Relaxed structures: In0.6875Al0.3125P/In0.875Al0.125P on InP(110)

Each layer is strained to the substrate's lattice, and an alloy is one quasirandom cell.

A superlattice of the two layers (Al14In50P64), relaxed in r2SCAN:
128
Lattice="8.3226 0 0 0 11.77 0 0 0 32.4011" pbc="T T T"
In 8.283 5.931 0.932
In 4.199 11.697 0.937
P 6.242 4.394 0.98
P 2.079 4.469 0.977
In 4.2 5.929 1.048
P 6.233 10.121 1.02
P 2.084 10.292 1.024
In 8.282 11.697 1.072
P 4.165 1.454 2.975
In 2.08 2.949 3.036
P 8.218 7.457 2.972
Al 6.249 8.817 3.045
In 6.242 2.937 3.065
P 4.269 7.417 3.143
In 2.08 8.806 3.076
P 8.318 1.405 3.172
P 2.189 4.592 5.009
P 6.136 4.57 5.035
Al 4.18 5.984 5.049
In 8.309 5.959 5.02
P 6.347 10.234 5.011
In 4.176 11.674 5
P 1.975 10.32 5.133
Al 8.309 11.699 5.053
P 8.313 1.408 6.921
P 4.161 7.507 6.917
P 4.168 1.463 7.001
In 2.08 2.944 6.975
In 6.242 2.932 6.983
P 0.003 7.564 7.009
Al 2.076 8.839 6.996
Al 6.248 8.831 6.982
P 2.092 10.207 8.934
P 6.253 4.44 9.016
P 2.071 4.471 9.018
In 4.181 5.96 9
In 8.306 5.956 8.997
P 6.232 10.123 9.013
In 4.18 11.677 9.006
In 8.305 11.678 9.007
P 4.16 1.439 11.041
P 8.218 7.473 11.029
Al 6.246 8.823 11.041
P 0.001 1.383 11.121
In 2.081 2.94 11.061
In 6.241 2.931 11.07
P 4.27 7.418 11.12
In 2.084 8.812 11.063
P 2.187 4.599 13.023
P 6.133 4.563 13.047
Al 4.181 5.985 13.03
P 6.348 10.232 13.003
Al 8.309 11.698 13.02
In 8.303 5.959 13.062
P 1.975 10.318 13.128
In 4.18 11.673 13.071
P 8.317 1.428 14.868
P 4.16 7.505 14.897
In 2.079 2.947 14.981
In 6.244 2.941 15.007
Al 2.073 8.832 14.994
Al 6.25 8.828 14.967
P 4.164 1.477 15.067
P 0.002 7.548 15.065
P 2.089 10.208 16.926
P 6.235 10.205 16.922
In 0.002 11.698 16.941
In 4.159 5.924 16.951
P 2.079 4.42 17.056
P 6.245 4.438 17.055
In 0.004 5.932 17.064
In 4.161 11.698 17.076
P 8.319 1.412 19.026
In 2.1 2.886 19.11
In 6.226 2.883 19.082
P 0.002 7.407 19.134
P 4.162 7.354 19.055
In 2.103 8.845 19.075
In 6.222 8.846 19.1
P 4.171 1.34 19.216
P 2.08 4.434 21.145
P 6.244 4.397 21.123
In 4.181 5.89 21.13
P 2.186 10.387 21.109
In 8.303 11.72 21.121
In 8.303 5.895 21.164
P 6.135 10.297 21.235
Al 4.178 11.727 21.168
P 4.16 1.375 23.087
In 2.096 8.832 23.137
P 0 1.457 23.166
In 2.1 2.898 23.167
In 6.222 2.889 23.159
P 4.266 7.441 23.164
P 8.215 7.475 23.168
Al 6.221 8.841 23.161
P 6.238 10.197 25.132
P 2.088 4.412 25.217
P 6.232 4.383 25.219
In 4.178 5.892 25.201
In 8.303 5.898 25.2
P 2.079 10.287 25.213
In 4.18 11.716 25.207
In 8.299 11.715 25.206
P 8.314 1.429 27.279
In 2.1 2.891 27.287
In 6.224 2.886 27.28
P 4.161 7.349 27.282
P 0.001 7.384 27.273
In 2.098 8.836 27.289
In 6.224 8.837 27.309
P 4.174 1.347 27.359
P 2.078 4.425 29.334
P 6.244 4.404 29.313
In 8.307 5.895 29.322
P 2.185 10.388 29.314
Al 4.176 11.728 29.314
In 4.177 5.888 29.358
P 6.134 10.3 29.442
In 8.304 11.722 29.359
P 4.163 1.368 31.23
In 6.223 2.883 31.339
P 8.215 7.497 31.308
In 2.098 8.842 31.342
P 8.319 1.44 31.421
In 2.098 2.895 31.365
P 4.265 7.447 31.386
Al 6.219 8.847 31.376
